Relaxed surfaces of Cs2Zn3S4 (Ibam)

Miller indices refer to the conventional cell with roughly a = 5.8 Å, b = 11.3 Å, c = 13.9 Å. A slab's termination, or an adsorbate's site, needn't be the most stable one. Unless it was free, the lattice is the bulk crystal's, which may come from another functional.

A (001) slab (8 Cs, 16 S and 12 Zn atoms), relaxed in r2SCAN:
36
Lattice="5.8322 0 0 0 11.3408 0 0 0 30.3906" pbc="T T F"
Cs 4.145 4.43 8.638
Cs 4.603 10.1 8.638
S 4.141 1.544 10.397
S 1.257 4.139 10.387
S 4.607 7.215 10.397
S 1.659 9.809 10.387
Zn 2.865 0.013 11.69
Zn 5.82 2.53 11.654
Zn 2.863 3.095 11.735
Zn 0.051 5.684 11.69
Zn 2.929 8.2 11.654
Zn 0.053 8.766 11.735
S 1.589 1.502 13.006
S 4.535 4.167 12.958
S 1.327 7.172 13.006
S 4.213 9.837 12.958
Cs 4.451 1.372 15.175
Cs 1.535 4.299 15.216
Cs 4.297 7.042 15.175
Cs 1.381 9.969 15.216
S 1.619 1.504 17.433
S 4.505 4.169 17.384
S 1.297 7.174 17.433
S 4.243 9.839 17.384
Zn 5.779 2.575 18.656
Zn 2.904 3.141 18.737
Zn 5.781 5.657 18.7
Zn 2.969 8.245 18.656
Zn 0.012 8.811 18.737
Zn 2.967 11.327 18.7
S 4.173 1.532 20.004
S 1.225 4.126 19.993
S 4.575 7.202 20.004
S 1.691 9.797 19.993
Cs 1.229 1.241 21.752
Cs 1.687 6.911 21.752

A (001) slab (8 Cs, 16 S and 12 Zn atoms), relaxed in r2SCAN with the first 14 atoms held:
36
Lattice="5.8322 0 0 0 11.3408 0 0 0 28.1824" pbc="T T F"
Zn 2.916 0 11.693
Zn 0 2.559 11.693
Zn 2.916 3.112 11.693
Zn 0 5.67 11.693
Zn 2.916 8.229 11.693
Zn 0 8.782 11.693
S 4.201 1.513 12.987
S 1.285 4.157 12.987
S 4.547 7.184 12.987
S 1.631 9.827 12.987
Cs 1.366 1.368 15.195
Cs 4.283 4.302 15.195
Cs 1.55 7.038 15.195
Cs 4.466 9.973 15.195
Cs 4.453 1.369 8.407
Cs 1.537 4.301 8.407
Cs 4.295 7.04 8.407
Cs 1.379 9.972 8.407
S 1.609 1.502 10.311
S 4.525 4.168 10.311
S 1.307 7.173 10.311
S 4.224 9.838 10.311
S 4.216 1.487 17.085
S 1.3 4.184 17.085
S 4.532 7.157 17.085
S 1.616 9.854 17.085
Zn 2.916 0 18.453
Zn 0 5.67 18.453
Zn 5.73 2.467 18.571
Zn 2.814 3.204 18.571
Zn 3.018 8.137 18.571
Zn 0.102 8.874 18.571
S 1.649 1.517 19.625
S 4.565 4.153 19.625
S 1.267 7.188 19.625
S 4.183 9.824 19.625

A (010) slab (8 Cs, 16 S and 12 Zn atoms), relaxed in r2SCAN:
36
Lattice="5.8322 0 0 0 14.0106 0 0 0 27.1676" pbc="T T F"
Cs 1.457 0 8.909
Cs 4.375 7.005 8.909
S 4.375 2.103 9.485
S 1.457 4.902 9.485
S 1.457 9.109 9.485
S 4.375 11.907 9.485
Zn 0 3.503 10.462
Zn 2.916 3.503 10.454
Zn 0 10.508 10.462
Zn 2.916 10.508 10.454
Cs 4.372 0 12.172
S 1.457 2.243 12.193
S 4.375 4.762 12.193
Cs 1.461 7.005 12.172
S 4.375 9.249 12.193
S 1.457 11.767 12.193
Zn 0 3.503 13.587
Zn 2.916 3.503 13.581
Zn 0 10.508 13.587
Zn 2.916 10.508 13.581
Cs 1.456 0 14.996
S 4.373 2.243 14.974
S 1.459 4.762 14.974
Cs 4.377 7.005 14.996
S 1.459 9.249 14.974
S 4.373 11.767 14.974
Zn 0 3.503 16.713
Zn 2.916 3.503 16.705
Zn 0 10.508 16.713
Zn 2.916 10.508 16.705
S 1.459 2.103 17.683
S 4.373 4.902 17.683
S 4.373 9.109 17.683
S 1.459 11.907 17.683
Cs 4.373 0 18.259
Cs 1.459 7.005 18.259

A (123) slab (16 Cs, 32 S and 24 Zn atoms), relaxed in r2SCAN:
72
Lattice="9.4727 0 0 -3.1979 15.9513 0 0 0 27.4117" pbc="T T F"
Zn 0.092 12.849 8.724
Zn 2.714 0.917 8.823
S 1.095 2.417 8.855
Zn 1.936 4.496 8.868
S 2.373 13.147 8.863
S 4.949 1.073 9.024
Cs 7.256 3.871 8.967
Cs 6.636 7.897 9.043
S 4.044 5.395 9.052
S 0.483 6.235 9.121
Cs 4.98 15.796 9.06
S 3.39 9.3 9.18
S -0.409 10.755 9.23
Cs 5.684 11.915 9.172
S -1.132 14.676 9.244
Zn 2.508 7.199 9.634
Zn 1.867 10.954 9.843
Zn 1.461 14.884 10.042
Zn 5.051 1.577 11.307
Zn 4.377 5.392 11.385
Zn 3.761 9.174 11.53
S 7.354 1.829 11.95
S 6.645 5.694 12.035
Cs -0.321 8.459 11.993
S 2.934 7.093 12.125
S 5.851 10.063 12.127
Cs 0.471 4.458 12.216
S 2.247 10.973 12.212
S 5.138 13.944 12.22
Cs 1.265 0.678 12.298
Cs -1.059 12.559 12.297
S 1.421 15.358 12.297
S 3.943 3.272 12.414
Zn 4.32 11.827 12.791
Zn 3.689 15.676 12.953
Zn 6.251 3.551 13.1
Zn 6.83 6.169 14.312
Zn 6.195 9.995 14.458
Zn 5.564 13.844 14.621
S -0.334 6.447 14.998
Cs 2.344 9.042 15.114
S -1.01 10.313 15.114
Cs 1.471 13.112 15.115
Cs 3.138 5.261 15.196
S 4.745 11.727 15.192
S -1.835 14.698 15.2
S 0.675 2.627 15.287
S 4.033 15.608 15.284
Cs 3.93 1.26 15.419
S 6.437 4.026 15.376
S 5.728 7.891 15.462
Zn 9.321 0.546 15.882
Zn -0.768 4.327 16.026
Zn -1.442 8.142 16.104
Zn -1.05 10.787 17.369
Zn -1.456 14.717 17.569
Zn 1.102 2.521 17.777
S 0.22 0.42 18.232
S 1.543 10.995 18.168
Cs 4.2 13.756 18.239
S 0.82 14.916 18.181
S 3.126 3.484 18.29
Cs 6.446 1.823 18.368
S -0.435 4.325 18.36
Cs 5.825 5.848 18.444
S -1.34 8.646 18.388
Cs 4.904 9.875 18.352
Zn 1.673 5.224 18.543
S -1.962 12.524 18.549
S 2.514 7.303 18.556
Zn 0.896 8.802 18.589
Zn 0.319 12.822 18.688

A (112) slab (12 Cs, 24 S and 18 Zn atoms), relaxed in r2SCAN:
54
Lattice="9.4727 0 0 4.4793 11.7344 0 0 0 28.8852" pbc="T T F"
S 4.901 4.437 8.529
Cs 10.977 5.243 8.616
Zn 5.343 6.695 8.658
S 7.647 6.73 8.937
S 3.732 8.136 9.058
Zn 6.836 4.621 9.587
Cs 9.938 9.443 9.56
Zn 4.576 10.124 9.64
S 6.693 10.907 10.085
S 8.139 0.02 10.35
Cs 4.747 1.599 10.644
Zn 0.694 0.755 11.141
S 1.561 2.929 11.235
Zn 7.799 6.648 11.274
S 7.338 4.244 11.734
Cs 3.95 5.512 12.005
S 10.07 6.704 11.963
Zn 7.06 10.28 12.329
Zn 9.628 4.414 12.397
S 6.64 7.964 12.776
Cs 12.632 9.182 12.875
S 9.324 10.399 13.043
S 1.133 0.005 13.487
Zn 1.963 2.168 13.488
Zn 8.952 8.061 13.521
Cs 7.308 1.313 13.718
S 4.05 2.856 14.261
S 9.92 3.723 14.624
Cs 6.662 5.266 15.167
Zn 2.535 4.411 15.397
S 3.365 6.574 15.398
Zn 9.498 10.253 15.364
S 9.125 7.914 15.843
Cs 5.818 9.132 16.011
S 11.81 10.349 16.109
Zn 4.342 2.165 16.489
Zn 11.39 8.033 16.556
Cs 0.547 1.067 16.88
S 8.379 11.609 16.923
S 6.632 2.335 17.151
S 2.937 3.65 17.65
Zn 10.65 11.666 17.611
Zn 3.804 5.824 17.744
Cs 9.223 4.98 18.241
S 5.831 6.559 18.535
S 11.756 7.407 18.8
Zn 4.401 8.189 19.245
Zn 7.135 1.958 19.299
Cs 8.511 8.87 19.326
S 5.245 10.177 19.827
S 10.803 11.583 19.948
Zn 13.106 11.618 20.227
Cs 2.994 1.336 20.269
S 9.07 2.142 20.356
